Relaxed structures from a DFT study of CHC(O)O adsorbed on Rh(111)

They can include metastable forms and reference structures, such as a clean host or a free molecule. Learned potentials proposed many of the starting structures, and made any amorphous part.

A slab (C2HO2Rh64), relaxed in rev-vdW-DF2 with the first 32 atoms held:
69
Lattice="10.7803 0 0 -5.3901 9.336 0 0 0 22.5" pbc="T T F"
Rh 0 1.556 6
Rh 2.695 1.556 6
Rh 5.39 1.556 6
Rh 8.085 1.556 6
Rh -1.347 3.89 6
Rh 1.347 3.89 6
Rh 4.043 3.89 6
Rh 6.738 3.89 6
Rh -2.695 6.224 6
Rh 0 6.224 6
Rh 2.695 6.224 6
Rh 5.39 6.224 6
Rh -4.043 8.558 6
Rh -1.348 8.558 6
Rh 1.348 8.558 6
Rh 4.043 8.558 6
Rh 1.347 0.778 8.2
Rh 4.043 0.778 8.2
Rh 6.738 0.778 8.2
Rh 9.433 0.778 8.2
Rh 0 3.112 8.2
Rh 2.695 3.112 8.2
Rh 5.39 3.112 8.2
Rh 8.085 3.112 8.2
Rh -1.347 5.446 8.2
Rh 1.347 5.446 8.2
Rh 4.043 5.446 8.2
Rh 6.738 5.446 8.2
Rh -2.695 7.78 8.2
Rh 0 7.78 8.2
Rh 2.695 7.78 8.2
Rh 5.39 7.78 8.2
Rh -0.008 0.014 10.369
Rh 2.686 0.002 10.363
Rh 5.388 0.001 10.363
Rh 8.084 0.014 10.372
Rh 1.342 2.337 10.358
Rh 4.038 2.332 10.373
Rh 6.734 2.339 10.357
Rh 9.428 2.333 10.378
Rh -2.686 4.655 10.387
Rh -0.02 4.655 10.39
Rh 2.683 4.661 10.363
Rh 5.393 4.662 10.363
Rh -1.354 7 10.363
Rh 1.341 7 10.364
Rh 4.037 7.011 10.37
Rh 6.733 7 10.367
Rh 5.399 1.549 12.529
Rh 2.673 1.552 12.531
Rh 1.356 3.885 12.527
Rh 4.034 3.884 12.531
Rh 6.711 3.886 12.528
Rh -2.712 6.244 12.526
Rh 0.003 6.238 12.527
Rh 2.688 6.209 12.527
Rh 5.379 6.212 12.527
Rh -4.039 8.545 12.531
Rh 1.326 8.546 12.532
Rh 4.036 8.517 12.528
Rh -1.354 8.563 12.527
Rh -0.003 1.53 12.62
Rh 8.077 1.532 12.619
Rh -1.358 3.923 12.596
C 9.425 1.351 14.139
O -1.376 3.74 14.584
H 9.424 0.395 14.703
C -1.372 2.515 15.102
O 9.396 2.318 16.305

A slab (C2HO2Rh64), relaxed in rev-vdW-DF2 with the first 32 atoms held:
69
Lattice="10.7803 0 0 -5.3901 9.336 0 0 0 22.5" pbc="T T F"
Rh 0 1.556 6
Rh 2.695 1.556 6
Rh 5.39 1.556 6
Rh 8.085 1.556 6
Rh -1.347 3.89 6
Rh 1.347 3.89 6
Rh 4.043 3.89 6
Rh 6.738 3.89 6
Rh -2.695 6.224 6
Rh 0 6.224 6
Rh 2.695 6.224 6
Rh 5.39 6.224 6
Rh -4.043 8.558 6
Rh -1.348 8.558 6
Rh 1.348 8.558 6
Rh 4.043 8.558 6
Rh 1.347 0.778 8.2
Rh 4.043 0.778 8.2
Rh 6.738 0.778 8.2
Rh 9.433 0.778 8.2
Rh 0 3.112 8.2
Rh 2.695 3.112 8.2
Rh 5.39 3.112 8.2
Rh 8.085 3.112 8.2
Rh -1.347 5.446 8.2
Rh 1.347 5.446 8.2
Rh 4.043 5.446 8.2
Rh 6.738 5.446 8.2
Rh -2.695 7.78 8.2
Rh 0 7.78 8.2
Rh 2.695 7.78 8.2
Rh 5.39 7.78 8.2
Rh 2.689 0.009 10.37
Rh 1.346 2.348 10.372
Rh 4.035 2.347 10.369
Rh 6.729 2.336 10.363
Rh 9.431 2.335 10.363
Rh -0.004 4.673 10.357
Rh 2.69 4.667 10.377
Rh 5.385 4.671 10.358
Rh 8.08 4.665 10.372
Rh -1.345 6.995 10.363
Rh 1.357 6.989 10.387
Rh 4.022 6.989 10.39
Rh 6.725 6.995 10.363
Rh -0.005 9.334 10.366
Rh 2.689 9.333 10.363
Rh 5.383 9.334 10.364
Rh -0.022 1.544 12.531
Rh 2.689 1.515 12.528
Rh 5.394 1.542 12.531
Rh 8.079 1.561 12.527
Rh -1.339 3.883 12.529
Rh 6.716 3.885 12.531
Rh -2.704 6.218 12.531
Rh -0.027 6.22 12.528
Rh 5.399 6.218 12.527
Rh -4.05 8.543 12.526
Rh -1.358 8.546 12.527
Rh 1.33 8.577 12.526
Rh 4.046 8.572 12.527
Rh 1.339 3.865 12.618
Rh 4.04 3.863 12.618
Rh 2.684 6.256 12.596
C 2.687 3.68 14.136
O 2.665 6.069 14.584
H 2.69 2.724 14.7
C 2.675 4.843 15.101
O 2.674 4.646 16.303
